Relaxed structures: P63/mmc InSe(0001) on C2/c SrAl4O7(110)

6 cells of InSe(0001) on 2 of SrAl4O7(110), with [11-20] along [1-10]; the film is strained by +4.2% and −2.8% in the plane and −0.5% along its normal. The learned potential PET-MAD placed the film on the substrate, for up to three pairs of terminations. DFT then relaxed up to 6 Å on each side of the interface, with the rest of the substrate held and the rest of the film rigid, and the same atoms of each slab alone.

The interface (48 Al, 36 In, 84 O, 36 Se and 12 Sr atoms), relaxed in r2SCAN+rVV10:
216
Lattice="-1.8012 7.7044 0 -11.0682 0 0 0 0 60.48" pbc="T T F"
O -8.053 6.036 7.658
O -2.519 6.036 7.658
Al -12.146 5.313 8.108
Al -6.612 5.313 8.108
O -8.658 1.975 8.175
O -3.124 1.975 8.175
O -10.878 6.394 8.31
O -5.344 6.394 8.31
Sr -10.614 0.814 8.425
Sr -5.08 0.814 8.425
Al -9.27 6.119 8.922
Al -3.736 6.119 8.922
O -6.564 3.835 8.983
O -1.03 3.835 8.983
Al -8.206 3.027 9.406
Al -2.672 3.027 9.406
O -9.335 4.457 9.669
O -3.801 4.457 9.669
O -8.644 7.379 9.937
O -3.11 7.379 9.937
Al -10.879 3.785 10.337
Al -5.345 3.785 10.337
O -10.543 2.111 10.605
O -5.009 2.111 10.605
O -7.761 2.392 10.989
O -2.227 2.392 10.989
Al -7.399 0.696 11.213
Al -1.865 0.696 11.213
O -11.422 4.804 11.602
O -5.888 4.804 11.602
O -8.983 0.021 11.764
O -3.449 0.021 11.764
Al -10.166 1.314 12.106
Al -4.632 1.314 12.106
O -6.221 0.597 12.574
O -0.687 0.597 12.574
Al -10.877 6.133 12.565
Al -5.342 6.133 12.565
Sr -7.753 3.866 13.042
Sr -2.219 3.866 13.042
O -9.305 5.87 13.279
O -3.771 5.87 13.279
O -9.62 2.233 13.454
O -4.086 2.233 13.454
O -12.072 6.279 13.847
O -6.538 6.279 13.847
Al -8.112 7.034 13.838
Al -2.578 7.034 13.838
Al -10.161 2.703 15.027
Al -4.627 2.703 15.027
O -11.735 3.458 15.018
O -6.201 3.458 15.018
O -8.653 7.504 15.412
O -3.119 7.504 15.412
O -8.968 3.868 15.586
O -3.434 3.868 15.586
Sr -10.52 5.871 15.823
Sr -4.986 5.871 15.823
O -10.254 1.434 16.288
O -4.72 1.434 16.288
Al -7.394 3.62 16.299
Al -1.86 3.62 16.299
Al -6.309 0.718 16.762
Al -0.775 0.718 16.762
O -7.487 2.023 17.105
O -1.953 2.023 17.105
O -6.853 4.965 17.242
O -1.319 4.965 17.242
Al -9.076 1.347 17.634
Al -3.542 1.347 17.634
O -10.52 7.37 17.902
O -4.986 7.37 17.902
O -7.753 7.637 18.273
O -2.219 7.637 18.273
Al -7.395 5.956 18.541
Al -1.861 5.956 18.541
O -9.619 2.338 18.933
O -4.085 2.338 18.933
O -8.985 5.28 19.07
O -3.451 5.28 19.07
Al -10.162 6.585 19.413
Al -4.628 6.585 19.413
Al -9.078 3.683 19.876
Al -3.543 3.683 19.876
O -11.752 5.869 19.887
O -6.218 5.869 19.887
Sr -5.952 1.432 20.352
Sr -0.418 1.432 20.352
O -7.504 3.435 20.589
O -1.97 3.435 20.589
O -9.62 7.504 20.763
O -4.086 7.504 20.763
Al -11.845 4.6 21.148
Al -6.311 4.6 21.148
O -10.271 3.845 21.157
O -4.737 3.845 21.157
Al -8.36 0.269 22.337
Al -2.826 0.269 22.337
O -9.934 1.024 22.328
O -4.4 1.024 22.328
O -6.852 5.07 22.721
O -1.318 5.07 22.721
O -7.167 1.433 22.896
O -1.633 1.433 22.896
Sr -8.719 3.437 23.133
Sr -3.185 3.437 23.133
O -4.697 6.665 23.548
Al -11.126 1.183 23.613
Al -5.594 1.179 23.617
O -10.233 6.716 23.615
Al -11.827 5.993 24.059
Al -6.285 5.984 24.054
O -7.458 7.284 24.423
O -1.94 7.288 24.407
O -10.58 2.52 24.57
O -5.077 2.512 24.592
Al -3.532 6.598 24.911
Al -9.05 6.617 24.974
O -8.722 4.919 25.231
O -3.163 4.923 25.188
O -11.45 5.204 25.558
O -5.928 5.196 25.558
Al -11.132 3.525 25.851
Al -5.603 3.524 25.881
O -4.169 7.644 26.117
O -9.527 7.647 26.274
O -1.641 2.869 26.431
O -7.17 2.89 26.54
Al -8.335 4.263 26.815
Al -2.767 4.27 26.77
Al -1.729 1.198 27.113
O -4.381 3.49 27.214
Al -7.238 1.253 27.307
O -9.97 3.475 27.258
Sr -6.032 6.708 27.541
O -11.163 0.882 27.62
Sr -11.459 6.571 27.617
O -5.643 1.081 28.016
O -7.86 5.338 28.043
O -2.254 5.258 28.042
Al -10.033 2.004 28.197
Al -4.338 2.142 28.311
O -2.886 1.267 28.418
O -8.528 1.301 28.499
Se -7.897 4.175 30.535
Se -10.925 1.699 30.743
Se -11.844 5.434 30.696
Se -4.823 6.697 30.685
Se -6.965 0.22 30.758
Se -4.097 2.902 30.784
In -2.296 1.231 31.822
In -3.114 5.115 31.893
In -6.482 2.488 31.987
In -10.095 3.888 31.992
In -7.139 6.263 31.972
In -11.079 7.611 31.963
In -2.244 1.203 34.683
In -6.239 2.483 34.739
In -3.143 5.048 34.714
In -7.133 6.323 34.738
In -11.127 7.631 34.741
In -10.215 3.774 34.752
Se -6.994 0.293 35.974
Se -10.984 1.577 35.974
Se -3.905 2.861 35.974
Se -7.895 4.145 35.974
Se -11.884 5.429 35.974
Se -4.806 6.713 35.974
Se -2.232 1.22 39.098
Se -6.221 2.504 39.098
Se -10.211 3.788 39.098
Se -3.132 5.072 39.098
Se -7.122 6.356 39.098
Se -11.111 7.64 39.098
In -6.981 0.312 40.347
In -10.971 1.596 40.347
In -3.892 2.88 40.347
In -7.882 4.165 40.347
In -11.872 5.449 40.347
In -4.793 6.733 40.347
In -6.982 0.319 43.142
In -10.972 1.603 43.142
In -3.893 2.887 43.142
In -7.883 4.171 43.142
In -11.872 5.455 43.142
In -4.794 6.739 43.142
Se -2.232 1.226 44.392
Se -6.221 2.51 44.392
Se -10.211 3.794 44.392
Se -3.132 5.078 44.392
Se -7.122 6.362 44.392
Se -11.111 7.646 44.392
Se -6.994 0.297 47.514
Se -10.983 1.581 47.514
Se -3.905 2.865 47.514
Se -7.894 4.149 47.514
Se -11.884 5.433 47.514
Se -4.805 6.717 47.514
In -2.244 1.204 48.765
In -6.233 2.488 48.765
In -10.223 3.772 48.765
In -3.144 5.056 48.765
In -7.134 6.34 48.765
In -11.124 7.625 48.765
In -2.244 1.197 51.562
In -6.234 2.481 51.562
In -10.224 3.765 51.562
In -3.145 5.05 51.562
In -7.135 6.334 51.562
In -11.124 7.618 51.562
Se -6.994 0.289 52.812
Se -10.984 1.573 52.812
Se -3.905 2.857 52.812
Se -7.895 4.141 52.812
Se -11.885 5.425 52.812
Se -4.806 6.709 52.812

The strained slab of P63/mmc InSe(0001) alone (36 In and 36 Se atoms), relaxed in r2SCAN+rVV10:
72
Lattice="-1.8012 7.7044 0 -11.0682 0 0 0 0 35.84" pbc="T T F"
Se -6.985 0.287 6.855
Se -10.974 1.572 6.856
Se -3.897 2.855 6.854
Se -7.886 4.139 6.854
Se -11.878 5.423 6.855
Se -4.798 6.709 6.854
In -2.235 1.194 8.104
In -6.226 2.478 8.105
In -10.215 3.764 8.105
In -3.139 5.047 8.105
In -7.126 6.33 8.105
In -11.116 7.614 8.106
In -2.235 1.202 10.9
In -6.224 2.486 10.9
In -10.214 3.77 10.9
In -3.135 5.054 10.9
In -7.125 6.338 10.9
In -11.114 7.622 10.901
Se -6.986 0.293 12.148
Se -10.975 1.577 12.148
Se -3.897 2.861 12.148
Se -7.886 4.145 12.148
Se -11.876 5.429 12.148
Se -4.797 6.713 12.148
Se -2.223 1.22 15.273
Se -6.213 2.504 15.273
Se -10.203 3.788 15.273
Se -3.124 5.072 15.273
Se -7.114 6.356 15.273
Se -11.103 7.641 15.273
In -6.973 0.313 16.522
In -10.963 1.597 16.522
In -3.884 2.881 16.522
In -7.874 4.165 16.522
In -11.864 5.449 16.522
In -4.785 6.733 16.522
In -6.974 0.319 19.316
In -10.963 1.603 19.316
In -3.885 2.887 19.316
In -7.874 4.171 19.316
In -11.864 5.455 19.316
In -4.785 6.739 19.316
Se -2.223 1.226 20.567
Se -6.213 2.51 20.567
Se -10.203 3.794 20.567
Se -3.124 5.078 20.567
Se -7.114 6.362 20.567
Se -11.103 7.646 20.567
Se -6.985 0.297 23.689
Se -10.975 1.581 23.689
Se -3.896 2.865 23.689
Se -7.886 4.149 23.689
Se -11.875 5.433 23.689
Se -4.797 6.717 23.689
In -2.236 1.205 24.939
In -6.225 2.489 24.939
In -10.215 3.773 24.939
In -3.136 5.057 24.939
In -7.126 6.341 24.939
In -11.115 7.625 24.939
In -2.236 1.198 27.736
In -6.226 2.482 27.736
In -10.216 3.766 27.736
In -3.137 5.05 27.736
In -7.127 6.334 27.736
In -11.116 7.618 27.736
Se -6.986 0.289 28.986
Se -10.976 1.573 28.986
Se -3.897 2.857 28.986
Se -7.887 4.141 28.986
Se -11.876 5.426 28.986
Se -4.798 6.71 28.986
